Relaxed structures: R-3m Sr2NBr(0001) on P63/mmc MoSe2(0001)

6 cells of Sr2NBr(0001) on 8 of MoSe2(0001), with [1-100] along [11-20]; the film is strained by −2.6% and −2.6% in the plane and +1.7% along its normal. The learned potential PET-MAD placed the film on the substrate, for up to three pairs of terminations. DFT then relaxed up to 6 Å on each side of the interface, with the rest of the substrate held and the rest of the film rigid, and the same atoms of each slab alone.

The interface (18 Br, 32 Mo, 18 N, 64 Se and 36 Sr atoms), relaxed in r2SCAN+rVV10:
168
Lattice="6.6199 0 0 0 11.466 0 0 0 61.44" pbc="T T F"
Se 1.66 0.955 6.53
Se 4.97 0.955 6.53
Se 0.005 3.822 6.53
Se 3.315 3.822 6.53
Se 1.66 6.688 6.53
Se 4.97 6.688 6.53
Se 0.005 9.555 6.53
Se 3.315 9.555 6.53
Mo 0.003 1.91 8.184
Mo 3.313 1.91 8.184
Mo 1.658 4.777 8.184
Mo 4.968 4.777 8.184
Mo 0.003 7.643 8.184
Mo 3.313 7.643 8.184
Mo 1.658 10.51 8.184
Mo 4.968 10.51 8.184
Se 1.657 0.954 9.833
Se 4.967 0.954 9.833
Se 0.002 3.82 9.833
Se 3.312 3.82 9.833
Se 1.657 6.687 9.833
Se 4.967 6.687 9.833
Se 0.002 9.553 9.833
Se 3.312 9.553 9.833
Se 0 1.911 13.118
Se 3.31 1.911 13.118
Se 1.655 4.777 13.118
Se 4.965 4.777 13.118
Se 0 7.644 13.118
Se 3.31 7.644 13.118
Se 1.655 10.51 13.118
Se 4.965 10.51 13.118
Mo 1.655 0.956 14.777
Mo 4.965 0.956 14.777
Mo 0 3.822 14.777
Mo 3.31 3.822 14.777
Mo 1.655 6.688 14.777
Mo 4.965 6.688 14.777
Mo 0 9.555 14.777
Mo 3.31 9.555 14.777
Se 0 1.911 16.436
Se 3.31 1.911 16.436
Se 1.655 4.777 16.436
Se 4.965 4.777 16.436
Se 0 7.644 16.436
Se 3.31 7.644 16.436
Se 1.655 10.51 16.436
Se 4.965 10.51 16.436
Se 1.655 0.956 19.681
Se 4.965 0.956 19.681
Se 0 3.822 19.681
Se 3.31 3.822 19.681
Se 1.655 6.688 19.681
Se 4.965 6.688 19.681
Se 0 9.555 19.681
Se 3.31 9.555 19.681
Mo 0 1.911 21.34
Mo 3.31 1.911 21.34
Mo 1.655 4.777 21.34
Mo 4.965 4.777 21.34
Mo 0 7.644 21.34
Mo 3.31 7.644 21.34
Mo 1.655 10.51 21.34
Mo 4.965 10.51 21.34
Se 1.655 0.956 23
Se 4.965 0.956 23
Se 0 3.822 23
Se 3.31 3.822 23
Se 1.655 6.688 23
Se 4.965 6.688 23
Se 0 9.555 23
Se 3.31 9.555 23
Se 0.001 1.917 26.265
Se 3.308 1.918 26.265
Se 1.656 4.793 26.272
Se 4.966 4.79 26.268
Se -0.001 7.652 26.285
Se 3.311 7.652 26.285
Se 1.656 10.509 26.279
Se 4.966 10.514 26.277
Mo 1.655 0.961 27.924
Mo 4.964 0.968 27.926
Mo 0.002 3.828 27.923
Mo 3.31 3.829 27.923
Mo 1.655 6.697 27.941
Mo 4.965 6.694 27.942
Mo 3.313 9.563 27.942
Mo 6.619 9.563 27.941
Se 0.004 1.92 29.581
Se 3.305 1.92 29.578
Se 1.656 4.779 29.589
Se 4.967 4.771 29.577
Se 3.311 7.65 29.601
Se -0.001 7.65 29.601
Se 1.656 10.523 29.596
Se 4.966 10.533 29.587
Br 4.8 1.784 33.033
Br 4.771 9.415 33.049
Br 4.761 5.625 33.059
Sr 2.644 1.787 35.233
Sr 5.86 3.699 35.181
Sr 2.636 5.611 35.249
Sr 5.859 7.519 35.192
Sr 2.639 9.428 35.244
Sr 5.861 11.338 35.18
N 0.408 1.786 36.555
N 3.688 3.695 36.582
N 0.404 5.607 36.564
N 3.686 7.52 36.593
N 0.406 9.431 36.562
N 3.688 11.343 36.58
Sr 4.819 1.786 37.922
Sr 1.48 3.694 37.912
Sr 4.817 5.606 37.929
Sr 1.479 7.52 37.918
Sr 4.817 9.432 37.928
Sr 1.481 11.344 37.91
Br 2.598 1.786 40.26
Br 5.908 3.698 40.26
Br 2.598 5.609 40.26
Br 5.908 7.52 40.26
Br 2.598 9.431 40.26
Br 5.908 11.342 40.26
Sr 0.392 1.787 42.609
Sr 3.702 3.698 42.609
Sr 0.392 5.609 42.609
Sr 3.702 7.52 42.609
Sr 0.392 9.431 42.609
Sr 3.702 11.342 42.609
N 4.807 1.787 43.962
N 1.497 3.698 43.962
N 4.807 5.609 43.962
N 1.497 7.52 43.962
N 4.807 9.431 43.962
N 1.497 11.342 43.962
Sr 2.6 1.786 45.316
Sr 5.91 3.697 45.316
Sr 2.6 5.609 45.316
Sr 5.91 7.519 45.316
Sr 2.6 9.431 45.316
Sr 5.91 11.341 45.316
Br 0.391 1.786 47.666
Br 3.701 3.698 47.666
Br 0.391 5.609 47.666
Br 3.701 7.52 47.666
Br 0.391 9.431 47.666
Br 3.701 11.342 47.666
Sr 4.79 1.785 50.006
Sr 1.51 3.695 50.02
Sr 4.79 5.607 50.006
Sr 1.51 7.517 50.02
Sr 4.79 9.429 50.006
Sr 1.51 11.339 50.02
N 5.921 3.696 51.33
N 5.921 7.518 51.33
N 5.921 11.34 51.33
N 2.577 1.783 51.363
N 2.577 5.605 51.363
N 2.577 9.427 51.363
Sr 0.351 1.783 52.687
Sr 0.351 5.605 52.687
Sr 0.351 9.427 52.687
Sr 3.755 3.696 52.756
Sr 3.755 7.517 52.756
Sr 3.755 11.34 52.756
Br 4.843 1.786 54.896
Br 4.843 5.608 54.896
Br 4.843 9.43 54.896

The strained slab of R-3m Sr2NBr(0001) alone (18 Br, 18 N and 36 Sr atoms), relaxed in r2SCAN+rVV10:
72
Lattice="6.6199 0 0 0 11.466 0 0 0 35.84" pbc="T T F"
Br 4.772 1.788 6.995
Br 4.773 5.61 6.995
Br 4.774 9.431 6.995
Sr 5.86 3.698 9.135
Sr 5.859 7.52 9.135
Sr 5.859 11.343 9.134
Sr 2.644 1.788 9.2
Sr 2.645 5.609 9.2
Sr 2.645 9.431 9.2
N 0.409 1.788 10.511
N 3.69 3.699 10.544
N 0.409 5.609 10.512
N 3.69 7.521 10.543
N 0.409 9.431 10.512
N 3.69 11.343 10.543
Sr 4.821 1.786 11.882
Sr 1.482 3.698 11.866
Sr 4.822 5.609 11.882
Sr 1.482 7.52 11.866
Sr 4.822 9.431 11.881
Sr 1.482 11.342 11.865
Br 2.601 1.787 14.216
Br 5.911 3.698 14.216
Br 2.601 5.609 14.216
Br 5.911 7.52 14.216
Br 2.601 9.431 14.216
Br 5.911 11.342 14.216
Sr 0.396 1.788 16.565
Sr 3.706 3.699 16.565
Sr 0.396 5.609 16.565
Sr 3.706 7.52 16.565
Sr 0.396 9.431 16.565
Sr 3.706 11.342 16.565
N 4.81 1.788 17.918
N 1.5 3.699 17.918
N 4.81 5.61 17.918
N 1.5 7.521 17.918
N 4.81 9.432 17.918
N 1.5 11.343 17.918
Sr 2.604 1.787 19.272
Sr 5.914 3.698 19.272
Sr 2.604 5.609 19.272
Sr 5.914 7.52 19.272
Sr 2.604 9.431 19.272
Sr 5.914 11.342 19.272
Br 0.395 1.787 21.622
Br 3.705 3.698 21.622
Br 0.395 5.609 21.622
Br 3.705 7.52 21.622
Br 0.395 9.431 21.622
Br 3.705 11.342 21.622
Sr 4.794 1.786 23.962
Sr 1.514 3.696 23.976
Sr 4.794 5.608 23.962
Sr 1.514 7.518 23.976
Sr 4.794 9.43 23.962
Sr 1.514 11.34 23.976
N 2.58 1.784 25.32
N 5.924 3.697 25.286
N 2.58 5.606 25.32
N 5.924 7.519 25.286
N 2.58 9.428 25.32
N 5.924 11.341 25.286
Sr 0.355 1.784 26.643
Sr 0.355 5.606 26.643
Sr 0.355 9.428 26.643
Sr 3.759 3.696 26.712
Sr 3.759 7.518 26.712
Sr 3.759 11.34 26.712
Br 4.846 1.787 28.852
Br 4.846 5.609 28.852
Br 4.846 9.431 28.852
